Relaxed surfaces of CsPaO3 (Pm-3m)

Miller indices refer to the conventional cell with roughly a = 4.4 Å. A slab's termination, or an adsorbate's site, needn't be the most stable one. Unless it was free, the lattice is the bulk crystal's, which may come from another functional.

A (310) slab (16 Cs, 48 O and 16 Pa atoms), relaxed in r2SCAN:
80
Lattice="8.8596 0 0 0 14.0083 0 0 0 27.5866" pbc="T T F"
O 2.215 4.374 8.034
O 2.215 11.822 8.513
O 4.636 2.713 8.696
O 8.654 2.713 8.696
Cs 0.102 9.656 8.71
Cs 4.328 9.656 8.71
Pa 6.645 2.586 8.948
Pa 2.215 2.69 8.855
O 6.645 0.601 9.464
O 2.215 0.815 9.508
O 6.645 7.766 9.76
O 2.215 7.893 9.8
Cs 0.08 5.76 9.927
Cs 4.349 5.76 9.927
O 4.581 12.546 10.283
O 8.708 12.546 10.283
Pa 2.215 12.559 10.281
Pa 6.645 12.59 10.454
O 6.645 3.467 10.816
O 6.645 10.527 10.765
O 2.215 3.457 10.887
O 2.215 10.549 11.075
Pa 6.645 8.387 11.641
Cs 0.016 1.362 11.707
Cs 4.414 1.362 11.707
Pa 2.215 8.426 11.718
O 4.435 8.409 11.665
O 8.855 8.409 11.665
O 2.215 6.165 12.327
O 2.215 13.319 12.333
O 6.645 6.147 12.373
O 6.645 13.339 12.485
Pa 2.215 4.185 12.991
O 4.441 4.161 13.016
O 8.848 4.161 13.016
Pa 6.645 4.204 13.069
Cs 0.013 11.191 13.141
Cs 4.417 11.191 13.141
O 6.645 9.126 13.713
O 2.215 2.066 13.8
O 6.645 2.136 13.786
O 2.215 9.085 13.873
Cs 4.443 7.02 14.445
Cs 8.847 7.02 14.445
Pa 2.215 -0.001 14.518
O 0.012 0.042 14.57
O 4.418 0.042 14.57
Pa 6.645 0.017 14.596
O 2.215 4.872 15.102
O 2.215 12.064 15.214
O 6.645 4.892 15.253
O 6.645 12.045 15.26
Cs 4.445 2.841 15.88
Cs 8.844 2.841 15.88
O 0.005 9.802 15.921
Pa 2.215 9.824 15.946
O 4.425 9.802 15.921
Pa 6.645 9.785 15.868
O 6.645 7.662 16.511
O 6.645 0.745 16.699
O 2.215 0.736 16.771
O 2.215 7.684 16.821
Pa 2.215 5.621 17.133
O 0.152 5.665 17.304
O 4.278 5.665 17.304
Pa 6.645 5.652 17.305
Cs 4.51 12.45 17.66
Cs 8.779 12.45 17.66
O 6.645 10.318 17.787
O 2.215 10.444 17.826
O 6.645 3.388 18.078
O 2.215 3.602 18.122
Pa 2.215 1.616 18.639
Pa 6.645 1.513 18.732
O 0.206 1.489 18.891
O 4.224 1.489 18.891
Cs 4.531 8.555 18.877
Cs 8.758 8.555 18.877
O 6.645 6.389 19.073
O 6.645 13.837 19.552

A (110) slab (10 Cs, 30 O and 10 Pa atoms), relaxed in r2SCAN:
50
Lattice="6.2647 0 0 0 8.8596 0 0 0 32.0417" pbc="T T F"
O 4.524 2.215 8.444
O 1.741 6.645 8.444
Cs 0 0 9.357
Cs 0 4.43 9.357
O 3.132 0 9.757
Pa 3.217 2.215 9.834
O 3.132 4.43 9.757
Pa 3.048 6.645 9.834
O 1.548 2.215 11.199
O 4.716 6.645 11.199
O 4.764 2.215 11.407
O 1.5 6.645 11.407
O 0 0 12.863
Cs 3.132 0 12.891
Pa 0.023 2.215 12.884
O 0 4.43 12.863
Cs 3.132 4.43 12.891
Pa 6.242 6.645 12.884
O 1.586 2.215 14.431
O 4.679 6.645 14.431
O 4.701 2.215 14.468
O 1.564 6.645 14.468
Cs 0 0 16.021
O 3.132 0 16.021
Pa 3.156 2.215 16.021
Cs 0 4.43 16.021
O 3.132 4.43 16.021
Pa 3.109 6.645 16.021
O 1.586 2.215 17.61
O 4.701 2.215 17.573
O 1.564 6.645 17.573
O 4.679 6.645 17.61
O 0 0 19.179
Cs 3.132 0 19.15
Pa 0.023 2.215 19.158
O 0 4.43 19.179
Cs 3.132 4.43 19.15
Pa 6.242 6.645 19.158
O 4.764 2.215 20.635
O 1.5 6.645 20.635
O 1.548 2.215 20.843
O 4.716 6.645 20.843
Pa 3.217 2.215 22.208
Pa 3.048 6.645 22.208
O 3.132 0 22.284
O 3.132 4.43 22.284
Cs 0 0 22.685
Cs 0 4.43 22.685
O 4.524 2.215 23.597
O 1.741 6.645 23.597
